Relaxed crystal structures

Sc2SCl2 (C2/m), relaxed in r2SCAN:
{"group": "C2/m", "cell": {"a": 6.368, "b": 3.674, "c": 10.072, "beta": 114.31}, "sites": [["Sc", "4i", 0.2352, 0, 0.8494], ["S", "2a", 0, 0, 0], ["Cl", "4i", 0.5422, 0, 0.3208]]}

Sc4CS3 (I4/mmm), relaxed in r2SCAN:
{"group": "I4/mmm", "cell": {"a": 5.096, "c": 10.255}, "sites": [["Sc", "4c", 0, 0.5, 0], ["Sc", "4e", 0, 0, 0.2172], ["C", "2a", 0, 0, 0], ["S", "2b", 0, 0, 0.5], ["S", "4d", 0, 0.5, 0.25]]}
